Relaxed structures from a DFT study of the reaction HfCl4 → HfCl3* + Cl* (dissociative adsorption) on bare TiN(100)

They can include metastable forms and reference structures, such as a clean host or a free molecule. Learned potentials proposed many of the starting structures, and made any amorphous part.

A slab (52 N and 52 Ti atoms), relaxed in r2SCAN+rVV10 with the first 52 atoms held:
104
Lattice="10.77 0 0 0 10.77 0 0 0 22.5" pbc="T T F"
N 0 0 6
Ti 2.071 0.414 6
N 4.142 0.828 6
Ti 6.213 1.243 6
N 8.285 1.657 6
Ti 10.356 2.071 6
N 1.657 2.485 6
Ti 3.728 2.9 6
N 5.799 3.314 6
Ti 7.87 3.728 6
N 9.941 4.142 6
Ti 1.243 4.557 6
N 3.314 4.971 6
Ti 5.385 5.385 6
N 7.456 5.799 6
Ti 9.527 6.213 6
N 0.828 6.628 6
Ti 2.9 7.042 6
N 4.971 7.456 6
Ti 7.042 7.87 6
N 9.113 8.285 6
Ti 0.414 8.699 6
N 2.485 9.113 6
Ti 4.557 9.527 6
N 6.628 9.941 6
Ti 8.699 10.356 6
Ti 0 0 8.112
N 2.071 0.414 8.112
Ti 4.142 0.828 8.112
N 6.213 1.243 8.112
Ti 8.285 1.657 8.112
N 10.356 2.071 8.112
Ti 1.657 2.485 8.112
N 3.728 2.9 8.112
Ti 5.799 3.314 8.112
N 7.87 3.728 8.112
Ti 9.941 4.142 8.112
N 1.243 4.557 8.112
Ti 3.314 4.971 8.112
N 5.385 5.385 8.112
Ti 7.456 5.799 8.112
N 9.527 6.213 8.112
Ti 0.828 6.628 8.112
N 2.9 7.042 8.112
Ti 4.971 7.456 8.112
N 7.042 7.87 8.112
Ti 9.113 8.285 8.112
N 0.414 8.699 8.112
Ti 2.485 9.113 8.112
N 4.557 9.527 8.112
Ti 6.628 9.941 8.112
N 8.699 10.356 8.112
N 0 -0.001 10.241
Ti 2.071 0.415 10.227
N 4.142 0.828 10.242
Ti 6.213 1.242 10.228
N 8.284 1.657 10.241
Ti 10.355 2.07 10.228
N 1.657 2.485 10.242
Ti 3.728 2.899 10.228
N 5.799 3.314 10.242
Ti 7.87 3.729 10.227
N 9.942 4.142 10.241
Ti 1.244 4.556 10.227
N 3.315 4.97 10.241
Ti 5.386 5.385 10.228
N 7.457 5.799 10.242
Ti 9.527 6.213 10.227
N 0.828 6.627 10.242
Ti 2.899 7.041 10.228
N 4.971 7.456 10.241
Ti 7.042 7.87 10.227
N 9.113 8.285 10.242
Ti 0.415 8.698 10.227
N 2.486 9.113 10.242
Ti 4.557 9.527 10.227
N 6.628 9.941 10.241
Ti 8.699 10.356 10.227
Ti 4.143 0.828 12.238
Ti 8.285 1.658 12.237
Ti 1.657 2.484 12.237
Ti 5.799 3.314 12.237
Ti 9.942 4.143 12.237
Ti 3.314 4.971 12.238
Ti 7.456 5.799 12.238
Ti 0.828 6.628 12.237
Ti 4.971 7.456 12.237
Ti 9.113 8.283 12.237
Ti 2.486 9.113 12.237
Ti 6.628 9.942 12.237
Ti 0 10.768 12.237
N 2.071 0.414 12.392
N 6.214 1.242 12.393
N 10.356 2.071 12.392
N 3.728 2.899 12.392
N 7.87 3.728 12.392
N 1.243 4.556 12.391
N 5.385 5.385 12.392
N 9.527 6.213 12.392
N 2.9 7.042 12.392
N 7.042 7.87 12.392
N 0.414 8.699 12.392
N 4.557 9.527 12.392
N 8.699 10.356 12.391

A slab (4 Cl, 1 Hf, 52 N and 52 Ti atoms), relaxed in r2SCAN+rVV10 with the first 52 atoms held:
109
Lattice="10.77 0 0 0 10.77 0 0 0 22.5" pbc="T T F"
N 0 0 6
Ti 2.071 0.414 6
N 4.142 0.828 6
Ti 6.213 1.243 6
N 8.285 1.657 6
Ti 10.356 2.071 6
N 1.657 2.485 6
Ti 3.728 2.9 6
N 5.799 3.314 6
Ti 7.87 3.728 6
N 9.941 4.142 6
Ti 1.243 4.557 6
N 3.314 4.971 6
Ti 5.385 5.385 6
N 7.456 5.799 6
Ti 9.527 6.213 6
N 0.828 6.628 6
Ti 2.9 7.042 6
N 4.971 7.456 6
Ti 7.042 7.87 6
N 9.113 8.285 6
Ti 0.414 8.699 6
N 2.485 9.113 6
Ti 4.557 9.527 6
N 6.628 9.941 6
Ti 8.699 10.356 6
Ti 0 0 8.112
N 2.071 0.414 8.112
Ti 4.142 0.828 8.112
N 6.213 1.243 8.112
Ti 8.285 1.657 8.112
N 10.356 2.071 8.112
Ti 1.657 2.485 8.112
N 3.728 2.9 8.112
Ti 5.799 3.314 8.112
N 7.87 3.728 8.112
Ti 9.941 4.142 8.112
N 1.243 4.557 8.112
Ti 3.314 4.971 8.112
N 5.385 5.385 8.112
Ti 7.456 5.799 8.112
N 9.527 6.213 8.112
Ti 0.828 6.628 8.112
N 2.9 7.042 8.112
Ti 4.971 7.456 8.112
N 7.042 7.87 8.112
Ti 9.113 8.285 8.112
N 0.414 8.699 8.112
Ti 2.485 9.113 8.112
N 4.557 9.527 8.112
Ti 6.628 9.941 8.112
N 8.699 10.356 8.112
N 0 0.001 10.239
Ti 2.067 0.439 10.228
N 4.139 0.831 10.238
Ti 6.207 1.24 10.216
N 8.287 1.66 10.237
Ti 10.371 2.103 10.232
Ti 3.696 2.916 10.231
N 5.798 3.314 10.239
Ti 7.893 3.733 10.227
Ti 5.363 5.381 10.228
N 7.459 5.8 10.239
Ti 9.56 6.197 10.23
Ti 2.883 7.009 10.23
N 4.968 7.454 10.237
Ti 7.048 7.873 10.215
N 9.115 8.282 10.237
Ti 0.419 8.675 10.227
N 2.486 9.112 10.239
Ti 4.559 9.522 10.215
N 6.628 9.941 10.232
Ti 8.697 10.363 10.215
N 1.652 2.496 10.262
N 9.951 4.146 10.261
N 3.306 4.966 10.261
N 0.833 6.619 10.261
Ti 1.244 4.557 10.448
Ti 4.165 0.822 12.229
Ti 8.279 1.636 12.229
Ti 5.819 3.298 12.227
Ti 7.436 5.816 12.227
Ti 4.977 7.48 12.229
Ti 9.091 8.29 12.229
Ti 2.502 9.134 12.227
Ti 6.628 9.942 12.229
Ti 10.754 10.749 12.227
N 2.081 0.38 12.349
N 10.338 2.048 12.347
Ti 1.671 2.382 12.349
N 3.752 2.882 12.347
N 7.836 3.718 12.349
Ti 9.838 4.13 12.349
Ti 3.418 4.986 12.349
N 5.419 5.396 12.349
N 9.504 6.231 12.347
Ti 0.814 6.732 12.349
N 2.917 7.066 12.347
N 0.404 8.733 12.35
N 6.216 1.236 12.381
N 7.04 7.878 12.38
N 4.563 9.53 12.38
N 8.692 10.354 12.38
N 1.243 4.557 12.547
Hf 1.243 4.556 14.562
Cl 1.715 2.182 14.947
Cl 9.639 4.086 14.947
Cl 3.617 5.027 14.946
Cl 0.772 6.93 14.947

A slab (4 Cl, 1 Hf, 52 N and 52 Ti atoms), relaxed in r2SCAN+rVV10 with the first 52 atoms held:
109
Lattice="10.77 0 0 0 10.77 0 0 0 22.5" pbc="T T F"
N 0 0 6
Ti 2.071 0.414 6
N 4.142 0.828 6
Ti 6.214 1.243 6
N 8.285 1.657 6
Ti 10.356 2.071 6
N 1.657 2.485 6
Ti 3.728 2.9 6
N 5.799 3.314 6
Ti 7.87 3.728 6
N 9.942 4.142 6
Ti 1.243 4.557 6
N 3.314 4.971 6
Ti 5.385 5.385 6
N 7.456 5.799 6
Ti 9.527 6.214 6
N 0.828 6.628 6
Ti 2.9 7.042 6
N 4.971 7.456 6
Ti 7.042 7.87 6
N 9.113 8.285 6
Ti 0.414 8.699 6
N 2.485 9.113 6
Ti 4.557 9.527 6
N 6.628 9.942 6
Ti 8.699 10.356 6
Ti 0 0 8.112
N 2.071 0.414 8.112
Ti 4.142 0.828 8.112
N 6.214 1.243 8.112
Ti 8.285 1.657 8.112
N 10.356 2.071 8.112
Ti 1.657 2.485 8.112
N 3.728 2.9 8.112
Ti 5.799 3.314 8.112
N 7.87 3.728 8.112
Ti 9.942 4.142 8.112
N 1.243 4.557 8.112
Ti 3.314 4.971 8.112
N 5.385 5.385 8.112
Ti 7.456 5.799 8.112
N 9.527 6.214 8.112
Ti 0.828 6.628 8.112
N 2.9 7.042 8.112
Ti 4.971 7.456 8.112
N 7.042 7.87 8.112
Ti 9.113 8.285 8.112
N 0.414 8.699 8.112
Ti 2.485 9.113 8.112
N 4.557 9.527 8.112
Ti 6.628 9.942 8.112
N 8.699 10.356 8.112
Ti 2.069 0.421 10.215
N 4.142 0.83 10.238
Ti 6.209 1.265 10.227
N 8.282 1.661 10.237
Ti 10.349 2.068 10.215
N 1.66 2.488 10.237
Ti 3.744 2.931 10.23
Ti 7.837 3.745 10.23
N 9.939 4.141 10.238
Ti 1.267 4.561 10.227
Ti 9.505 6.209 10.227
N 0.831 6.628 10.238
Ti 2.932 7.025 10.229
Ti 7.025 7.838 10.23
N 9.11 8.282 10.236
Ti 0.422 8.701 10.215
N 2.489 9.11 10.237
Ti 4.561 9.503 10.227
N 6.629 9.939 10.238
Ti 8.701 10.35 10.214
N 0 10.769 10.231
N 5.794 3.322 10.261
N 3.324 4.975 10.261
N 7.448 5.795 10.261
N 4.975 7.447 10.261
Ti 5.386 5.385 10.448
Ti 4.127 0.807 12.226
Ti 8.308 1.652 12.228
Ti 1.651 2.461 12.228
Ti 9.963 4.127 12.226
Ti 0.808 6.645 12.226
Ti 9.12 8.306 12.228
Ti 2.463 9.119 12.228
Ti 6.645 9.963 12.226
Ti 0 10.768 12.228
N 6.224 1.208 12.349
N 3.711 2.876 12.346
Ti 5.813 3.209 12.348
N 7.895 3.71 12.346
N 1.208 4.546 12.348
Ti 3.209 4.958 12.349
Ti 7.561 5.812 12.348
N 9.562 6.224 12.349
N 2.877 7.059 12.346
Ti 4.957 7.561 12.348
N 7.06 7.894 12.346
N 4.547 9.561 12.349
N 2.065 0.412 12.38
N 10.358 2.064 12.38
N 0.412 8.706 12.38
N 8.706 10.358 12.38
N 5.386 5.385 12.547
Hf 5.385 5.385 14.562
Cl 5.856 3.01 14.946
Cl 3.009 4.916 14.946
Cl 7.759 5.857 14.946
Cl 4.915 7.759 14.946

A slab (4 Cl, 1 Hf, 52 N and 52 Ti atoms), relaxed in r2SCAN+rVV10 with the first 52 atoms held:
109
Lattice="10.77 0 0 0 10.77 0 0 0 22.5" pbc="T T F"
N 0 0 6
Ti 2.071 0.414 6
N 4.142 0.828 6
Ti 6.213 1.243 6
N 8.285 1.657 6
Ti 10.356 2.071 6
N 1.657 2.485 6
Ti 3.728 2.9 6
N 5.799 3.314 6
Ti 7.87 3.728 6
N 9.941 4.142 6
Ti 1.243 4.557 6
N 3.314 4.971 6
Ti 5.385 5.385 6
N 7.456 5.799 6
Ti 9.527 6.213 6
N 0.828 6.628 6
Ti 2.9 7.042 6
N 4.971 7.456 6
Ti 7.042 7.87 6
N 9.113 8.285 6
Ti 0.414 8.699 6
N 2.485 9.113 6
Ti 4.557 9.527 6
N 6.628 9.941 6
Ti 8.699 10.356 6
Ti 0 0 8.112
N 2.071 0.414 8.112
Ti 4.142 0.828 8.112
N 6.213 1.243 8.112
Ti 8.285 1.657 8.112
N 10.356 2.071 8.112
Ti 1.657 2.485 8.112
N 3.728 2.9 8.112
Ti 5.799 3.314 8.112
N 7.87 3.728 8.112
Ti 9.941 4.142 8.112
N 1.243 4.557 8.112
Ti 3.314 4.971 8.112
N 5.385 5.385 8.112
Ti 7.456 5.799 8.112
N 9.527 6.213 8.112
Ti 0.828 6.628 8.112
N 2.9 7.042 8.112
Ti 4.971 7.456 8.112
N 7.042 7.87 8.112
Ti 9.113 8.285 8.112
N 0.414 8.699 8.112
Ti 2.485 9.113 8.112
N 4.557 9.527 8.112
Ti 6.628 9.941 8.112
N 8.699 10.356 8.112
N 10.767 0.001 10.237
Ti 2.085 0.403 10.221
Ti 6.21 1.244 10.22
N 8.283 1.657 10.237
Ti 10.351 2.076 10.214
N 1.66 2.487 10.235
Ti 3.752 2.905 10.208
Ti 7.847 3.721 10.214
N 9.936 4.143 10.234
Ti 1.245 4.563 10.217
N 3.313 4.976 10.24
Ti 5.388 5.381 10.23
N 7.456 5.801 10.24
Ti 9.523 6.211 10.218
N 0.833 6.63 10.241
Ti 2.916 7.066 10.244
N 4.97 7.454 10.249
Ti 7.014 7.878 10.236
N 9.111 8.283 10.241
Ti 0.434 8.7 10.231
Ti 8.677 10.351 10.233
N 4.147 0.822 10.252
N 5.8 3.313 10.26
N 2.493 9.118 10.258
N 6.622 9.941 10.26
Ti 4.565 9.512 10.418
Ti 10.747 0.02 12.228
Ti 4.135 0.937 12.246
Ti 8.285 1.685 12.232
Ti 1.631 2.489 12.222
Ti 9.948 4.145 12.226
Ti 3.301 4.944 12.235
Ti 7.478 5.787 12.236
Ti 0.829 6.609 12.235
Ti 9.13 8.269 12.233
N 6.218 1.249 12.314
N 3.706 2.903 12.334
N 7.888 3.733 12.344
N 5.395 5.351 12.308
Ti 4.984 7.357 12.325
Ti 2.379 9.124 12.317
Ti 6.727 9.968 12.323
N 2.06 0.439 12.353
N 10.353 2.08 12.38
N 1.238 4.555 12.381
N 9.532 6.208 12.381
N 2.884 7.026 12.374
N 7.066 7.861 12.37
N 0.39 8.694 12.374
N 8.727 10.367 12.367
Ti 5.818 3.338 12.458
N 4.558 9.527 12.522
Hf 4.619 9.309 14.531
Cl 5.756 3.276 14.807
Cl 5.041 7.022 14.945
Cl 6.724 10.296 15.044
Cl 2.312 9.518 15.103

A slab (4 Cl, 1 Hf, 52 N and 52 Ti atoms), relaxed in r2SCAN+rVV10 with the first 52 atoms held:
109
Lattice="10.77 0 0 0 10.77 0 0 0 22.5" pbc="T T F"
N 0 0 6
Ti 2.071 0.414 6
N 4.142 0.828 6
Ti 6.213 1.243 6
N 8.285 1.657 6
Ti 10.356 2.071 6
N 1.657 2.485 6
Ti 3.728 2.9 6
N 5.799 3.314 6
Ti 7.87 3.728 6
N 9.941 4.142 6
Ti 1.243 4.557 6
N 3.314 4.971 6
Ti 5.385 5.385 6
N 7.456 5.799 6
Ti 9.527 6.213 6
N 0.828 6.628 6
Ti 2.9 7.042 6
N 4.971 7.456 6
Ti 7.042 7.87 6
N 9.113 8.285 6
Ti 0.414 8.699 6
N 2.485 9.113 6
Ti 4.557 9.527 6
N 6.628 9.941 6
Ti 8.699 10.356 6
Ti 0 0 8.112
N 2.071 0.414 8.112
Ti 4.142 0.828 8.112
N 6.213 1.243 8.112
Ti 8.285 1.657 8.112
N 10.356 2.071 8.112
Ti 1.657 2.485 8.112
N 3.728 2.9 8.112
Ti 5.799 3.314 8.112
N 7.87 3.728 8.112
Ti 9.941 4.142 8.112
N 1.243 4.557 8.112
Ti 3.314 4.971 8.112
N 5.385 5.385 8.112
Ti 7.456 5.799 8.112
N 9.527 6.213 8.112
Ti 0.828 6.628 8.112
N 2.9 7.042 8.112
Ti 4.971 7.456 8.112
N 7.042 7.87 8.112
Ti 9.113 8.285 8.112
N 0.414 8.699 8.112
Ti 2.485 9.113 8.112
N 4.557 9.527 8.112
Ti 6.628 9.941 8.112
N 8.699 10.356 8.112
Ti 2.074 0.393 10.229
N 4.144 0.826 10.24
Ti 6.213 1.26 10.215
N 8.283 1.656 10.235
Ti 10.347 2.075 10.213
N 1.66 2.486 10.236
Ti 3.755 2.906 10.212
Ti 7.842 3.72 10.215
N 9.937 4.142 10.235
Ti 1.249 4.581 10.217
Ti 5.377 5.377 10.22
N 7.459 5.798 10.241
Ti 9.545 6.215 10.232
Ti 7.02 7.862 10.231
N 9.114 8.284 10.242
Ti 0.441 8.683 10.242
N 2.49 9.111 10.249
Ti 4.544 9.511 10.24
N 6.625 9.943 10.241
Ti 8.702 10.356 10.218
N -0.001 10.767 10.237
N 5.8 3.315 10.263
N 3.312 4.979 10.252
N 0.836 6.63 10.257
N 4.967 7.451 10.259
Ti 2.902 7.06 10.417
Ti 10.743 0.01 12.23
Ti 4.165 0.859 12.235
Ti 8.278 1.659 12.234
Ti 1.636 2.472 12.219
Ti 9.941 4.119 12.225
Ti 3.34 4.865 12.249
Ti 7.475 5.778 12.234
Ti 9.097 8.297 12.234
Ti 6.634 9.954 12.231
N 2.058 0.463 12.338
N 6.223 1.232 12.336
N 3.717 2.889 12.336
N 7.885 3.723 12.342
N 5.392 5.377 12.319
Ti 0.732 6.589 12.317
Ti 5.075 7.457 12.323
Ti 2.471 9.229 12.328
N 10.35 2.07 12.38
N 1.243 4.535 12.354
N 9.505 6.201 12.372
N 7.072 7.877 12.367
N 0.394 8.711 12.374
N 4.575 9.547 12.373
N 8.696 10.36 12.381
Ti 5.827 3.312 12.46
N 2.9 7.05 12.517
Hf 2.876 7.254 14.522
Cl 5.759 3.317 14.809
Cl 5.198 7.167 15.04
Cl 2.397 9.536 14.955
Cl 0.8 6.22 15.087

A slab (4 Cl, 1 Hf, 52 N and 52 Ti atoms), relaxed in r2SCAN+rVV10 with the first 52 atoms held:
109
Lattice="10.77 0 0 0 10.77 0 0 0 22.5" pbc="T T F"
N 0 0 6
Ti 2.071 0.414 6
N 4.142 0.828 6
Ti 6.214 1.243 6
N 8.285 1.657 6
Ti 10.356 2.071 6
N 1.657 2.485 6
Ti 3.728 2.9 6
N 5.799 3.314 6
Ti 7.87 3.728 6
N 9.942 4.142 6
Ti 1.243 4.557 6
N 3.314 4.971 6
Ti 5.385 5.385 6
N 7.456 5.799 6
Ti 9.527 6.214 6
N 0.828 6.628 6
Ti 2.9 7.042 6
N 4.971 7.456 6
Ti 7.042 7.87 6
N 9.113 8.285 6
Ti 0.414 8.699 6
N 2.485 9.113 6
Ti 4.557 9.527 6
N 6.628 9.942 6
Ti 8.699 10.356 6
Ti 0 0 8.112
N 2.071 0.414 8.112
Ti 4.142 0.828 8.112
N 6.214 1.243 8.112
Ti 8.285 1.657 8.112
N 10.356 2.071 8.112
Ti 1.657 2.485 8.112
N 3.728 2.9 8.112
Ti 5.799 3.314 8.112
N 7.87 3.728 8.112
Ti 9.942 4.142 8.112
N 1.243 4.557 8.112
Ti 3.314 4.971 8.112
N 5.385 5.385 8.112
Ti 7.456 5.799 8.112
N 9.527 6.214 8.112
Ti 0.828 6.628 8.112
N 2.9 7.042 8.112
Ti 4.971 7.456 8.112
N 7.042 7.87 8.112
Ti 9.113 8.285 8.112
N 0.414 8.699 8.112
Ti 2.485 9.113 8.112
N 4.557 9.527 8.112
Ti 6.628 9.942 8.112
N 8.699 10.356 8.112
Ti 2.047 0.432 10.243
N 4.137 0.828 10.24
Ti 6.208 1.266 10.209
N 1.659 2.485 10.248
Ti 3.731 2.903 10.23
Ti 7.869 3.724 10.219
Ti 1.236 4.529 10.236
N 3.313 4.971 10.24
Ti 5.393 5.362 10.213
N 7.457 5.798 10.237
Ti 9.533 6.191 10.233
N 0.83 6.625 10.241
Ti 2.902 7.037 10.219
N 4.97 7.451 10.233
Ti 7.037 7.867 10.214
N 9.112 8.282 10.237
Ti 0.413 8.718 10.232
N 2.483 9.118 10.24
Ti 4.551 9.53 10.215
N 6.627 9.944 10.234
Ti 8.711 10.37 10.22
N 10.766 0.007 10.258
N 8.291 1.662 10.251
N 5.8 3.314 10.26
N 9.942 4.136 10.259
Ti 10.373 2.078 10.418
Ti 4.169 0.815 12.234
Ti 8.176 1.65 12.245
Ti 3.327 4.993 12.236
Ti 7.428 5.8 12.232
Ti 0.844 6.646 12.232
Ti 4.969 7.463 12.226
Ti 9.093 8.261 12.228
Ti 2.505 9.113 12.234
Ti 6.625 9.916 12.222
N 6.21 1.221 12.334
Ti 1.758 2.498 12.325
N 3.763 2.91 12.309
N 7.865 3.732 12.313
Ti 9.915 4.242 12.323
N 5.38 5.404 12.344
Ti 10.759 10.663 12.317
N 2.087 0.398 12.374
N 1.253 4.58 12.37
N 9.516 6.242 12.368
N 2.906 7.047 12.382
N 7.033 7.869 12.38
N 0.419 8.675 12.375
N 4.559 9.523 12.381
N 8.675 10.345 12.353
N 10.356 2.072 12.522
Ti 5.775 3.332 12.457
Hf 10.578 2.137 14.531
Cl 5.834 3.275 14.806
Cl 2.095 2.558 14.945
Cl 9.59 4.242 15.041
Cl 10.373 10.597 15.098
